Relaxed structures from a DFT study of Ni on Co's site in Co (P63/mmc)

They can include metastable forms and reference structures, such as a clean host or a free molecule. Learned potentials proposed many of the starting structures, and made any amorphous part.

A periodic cell (Co95Ni, net moment 162.1 μB), relaxed in RPBE:
96
Lattice="10.0649 0 0 -5.0325 8.7165 0 0 0 12.2159" pbc="T T T"
Co 2.52 1.45 1.013
Co 7.553 1.45 1.013
Ni 0.004 1.454 1.013
Co 5.036 1.455 1.013
Co -1.251 3.635 1.013
Co 1.258 3.635 1.013
Co 3.779 3.634 1.013
Co 6.293 3.634 1.013
Co -2.514 5.812 1.013
Co 0.004 5.814 1.013
Co 2.521 5.812 1.013
Co 5.036 5.811 1.013
Co -3.767 7.994 1.013
Co -1.253 7.991 1.013
Co 1.26 7.991 1.013
Co 3.774 7.994 1.013
Co 1.262 0.728 3.046
Co 3.778 0.728 3.048
Co 6.294 0.728 3.048
Co 8.81 0.728 3.047
Co 0.004 2.907 3.047
Co 5.036 2.907 3.048
Co -1.254 5.086 3.048
Co 1.262 5.086 3.048
Co 3.779 5.086 3.048
Co 6.294 5.086 3.048
Co -2.512 7.265 3.048
Co 0.004 7.265 3.049
Co 2.519 7.265 3.048
Co 2.523 2.908 3.051
Co 7.55 2.908 3.051
Co 5.036 7.262 3.051
Co 0.004 1.454 5.103
Co 2.519 1.454 5.079
Co 5.036 1.453 5.085
Co 7.553 1.454 5.079
Co -1.254 3.632 5.078
Co 1.261 3.632 5.079
Co 3.778 3.633 5.087
Co 6.294 3.633 5.087
Co -2.512 5.813 5.084
Co 0.004 5.813 5.086
Co 2.519 5.813 5.085
Co 5.036 5.812 5.087
Co -3.771 7.992 5.079
Co -1.254 7.991 5.086
Co 1.261 7.991 5.086
Co 3.778 7.992 5.078
Co 1.263 0.727 7.121
Co 3.778 0.728 7.12
Co 6.295 0.729 7.121
Co 8.809 0.727 7.121
Co 0.004 2.908 7.121
Co 2.519 2.906 7.12
Co 5.036 2.907 7.12
Co 7.553 2.906 7.121
Co -1.255 5.085 7.121
Co 1.262 5.085 7.121
Co 3.778 5.086 7.12
Co 6.294 5.086 7.121
Co -2.513 7.265 7.121
Co 0.004 7.265 7.121
Co 2.521 7.265 7.121
Co 5.036 7.266 7.121
Co 0.004 1.454 9.138
Co 2.519 1.454 9.163
Co 5.036 1.453 9.157
Co 7.553 1.454 9.163
Co -1.254 3.632 9.163
Co 1.261 3.632 9.163
Co 3.778 3.633 9.155
Co 6.294 3.633 9.155
Co -2.512 5.813 9.157
Co 0.004 5.813 9.156
Co 2.519 5.813 9.157
Co 5.036 5.812 9.155
Co -3.771 7.992 9.163
Co -1.254 7.991 9.156
Co 1.261 7.991 9.156
Co 3.779 7.992 9.163
Co 1.262 0.728 11.195
Co 3.778 0.727 11.193
Co 6.294 0.728 11.193
Co 8.81 0.727 11.195
Co 0.003 2.907 11.195
Co 2.523 2.908 11.19
Co 5.036 2.907 11.193
Co 7.549 2.908 11.191
Co -1.254 5.086 11.193
Co 1.262 5.086 11.193
Co 3.779 5.086 11.193
Co 6.294 5.085 11.193
Co -2.512 7.265 11.193
Co 0.004 7.265 11.192
Co 2.52 7.265 11.193
Co 5.036 7.262 11.191

A periodic cell (Co95Ni, net moment 156.9 μB), relaxed in RPBE:
96
Lattice="10.0649 0 0 -5.0325 8.7165 0 0 0 12.2159" pbc="T T T"
Co 2.516 1.449 1.018
Co 7.549 1.449 1.018
Ni 0 1.453 1.018
Co 5.032 1.454 1.018
Co -1.254 3.634 1.018
Co 1.254 3.634 1.018
Co 3.775 3.632 1.018
Co 6.29 3.632 1.018
Co -2.517 5.81 1.018
Co 0 5.813 1.018
Co 2.517 5.81 1.018
Co 5.032 5.81 1.018
Co -3.771 7.993 1.018
Co -1.257 7.989 1.018
Co 1.257 7.989 1.018
Co 3.771 7.993 1.018
Co 1.258 0.726 3.053
Co 3.775 0.726 3.054
Co 6.29 0.726 3.054
Co 8.807 0.726 3.053
Co 0 2.906 3.053
Co 2.519 2.907 3.056
Co 5.032 2.906 3.054
Co 7.546 2.907 3.056
Co -1.258 5.085 3.054
Co 1.258 5.085 3.054
Co 3.775 5.084 3.054
Co 6.29 5.084 3.054
Co -2.516 7.263 3.054
Co 0 7.264 3.054
Co 2.516 7.263 3.054
Co 5.032 7.261 3.056
Co 0 1.453 5.107
Co 2.515 1.453 5.084
Co 5.032 1.452 5.09
Co 7.55 1.453 5.084
Co -1.258 3.631 5.084
Co 1.258 3.631 5.084
Co 3.774 3.632 5.092
Co 6.291 3.632 5.092
Co -2.516 5.811 5.09
Co 0 5.812 5.091
Co 2.516 5.811 5.09
Co 5.032 5.811 5.092
Co -3.775 7.991 5.084
Co -1.258 7.99 5.091
Co 1.258 7.99 5.091
Co 3.775 7.991 5.084
Co 1.259 0.726 7.126
Co 3.774 0.727 7.126
Co 6.291 0.727 7.126
Co 8.806 0.726 7.126
Co 0 2.907 7.126
Co 2.516 2.905 7.126
Co 5.032 2.905 7.126
Co 7.549 2.905 7.126
Co -1.259 5.084 7.126
Co 1.259 5.084 7.126
Co 3.774 5.085 7.126
Co 6.291 5.085 7.126
Co -2.517 7.264 7.126
Co 0 7.264 7.126
Co 2.517 7.264 7.126
Co 5.032 7.264 7.126
Co 0 1.453 9.145
Co 2.515 1.453 9.168
Co 5.032 1.452 9.162
Co 7.55 1.453 9.168
Co -1.258 3.631 9.168
Co 1.258 3.631 9.168
Co 3.774 3.632 9.16
Co 6.291 3.632 9.16
Co -2.516 5.811 9.162
Co 0 5.812 9.161
Co 2.516 5.811 9.162
Co 5.032 5.811 9.16
Co -3.775 7.991 9.168
Co -1.258 7.99 9.161
Co 1.258 7.99 9.161
Co 3.775 7.991 9.168
Co 1.258 0.726 11.199
Co 3.775 0.726 11.198
Co 6.29 0.726 11.198
Co 8.807 0.726 11.199
Co 0 2.906 11.199
Co 2.519 2.907 11.195
Co 5.032 2.906 11.198
Co 7.546 2.907 11.195
Co -1.258 5.085 11.198
Co 1.258 5.085 11.198
Co 3.775 5.084 11.198
Co 6.29 5.084 11.198
Co -2.516 7.263 11.198
Co 0 7.264 11.197
Co 2.516 7.263 11.198
Co 5.032 7.261 11.195

A periodic cell (Co95Ni, net moment 150.4 μB), relaxed in PBEsol:
96
Lattice="9.825 0 0 -4.9125 8.5087 0 0 0 11.9028" pbc="T T T"
Ni 0 1.418 0.992
Co 2.456 1.415 0.992
Co 4.912 1.419 0.992
Co 7.369 1.415 0.992
Co -1.225 3.547 0.992
Co 1.225 3.547 0.992
Co 3.685 3.546 0.992
Co 6.14 3.546 0.992
Co -2.457 5.672 0.992
Co 0 5.674 0.992
Co 2.457 5.672 0.992
Co 4.912 5.671 0.992
Co -3.682 7.802 0.992
Co -1.227 7.799 0.992
Co 1.227 7.799 0.992
Co 3.681 7.802 0.992
Co 1.228 0.709 2.976
Co 3.685 0.709 2.976
Co 6.14 0.709 2.976
Co 8.597 0.709 2.976
Co 0 2.836 2.976
Co 2.458 2.837 2.977
Co 4.912 2.837 2.976
Co 7.367 2.837 2.977
Co -1.228 4.964 2.976
Co 1.228 4.964 2.976
Co 3.685 4.963 2.976
Co 6.14 4.963 2.976
Co -2.456 7.09 2.976
Co 0 7.091 2.976
Co 2.456 7.09 2.976
Co 4.912 7.088 2.977
Co 0 1.418 4.97
Co 2.456 1.418 4.956
Co 4.912 1.418 4.96
Co 7.369 1.418 4.956
Co -1.228 3.545 4.956
Co 1.228 3.545 4.956
Co 3.684 3.545 4.961
Co 6.141 3.545 4.961
Co -2.456 5.673 4.96
Co 0 5.673 4.96
Co 2.456 5.673 4.96
Co 4.912 5.673 4.961
Co -3.684 7.8 4.956
Co -1.228 7.799 4.96
Co 1.228 7.799 4.96
Co 3.684 7.8 4.956
Co 1.229 0.709 6.943
Co 3.684 0.709 6.943
Co 6.141 0.709 6.943
Co 8.596 0.709 6.943
Co 0 2.837 6.943
Co 2.456 2.836 6.943
Co 4.912 2.836 6.943
Co 7.369 2.836 6.943
Co -1.228 4.963 6.943
Co 1.228 4.963 6.943
Co 3.684 4.963 6.943
Co 6.141 4.963 6.943
Co -2.457 7.091 6.943
Co 0 7.091 6.943
Co 2.457 7.091 6.943
Co 4.912 7.091 6.943
Co 0 1.418 8.916
Co 2.456 1.418 8.931
Co 4.912 1.418 8.927
Co 7.369 1.418 8.931
Co -1.228 3.545 8.931
Co 1.228 3.545 8.931
Co 3.684 3.545 8.926
Co 6.141 3.545 8.926
Co -2.456 5.673 8.927
Co 0 5.673 8.927
Co 2.456 5.673 8.927
Co 4.912 5.673 8.926
Co -3.684 7.8 8.931
Co -1.228 7.799 8.927
Co 1.228 7.799 8.927
Co 3.684 7.8 8.931
Co 1.228 0.709 10.91
Co 3.685 0.709 10.911
Co 6.14 0.709 10.911
Co 8.597 0.709 10.91
Co 0 2.836 10.91
Co 2.458 2.837 10.91
Co 4.912 2.837 10.911
Co 7.367 2.837 10.91
Co -1.228 4.964 10.911
Co 1.228 4.964 10.911
Co 3.685 4.963 10.911
Co 6.14 4.963 10.911
Co -2.456 7.09 10.911
Co 0 7.091 10.911
Co 2.456 7.09 10.911
Co 4.912 7.088 10.91
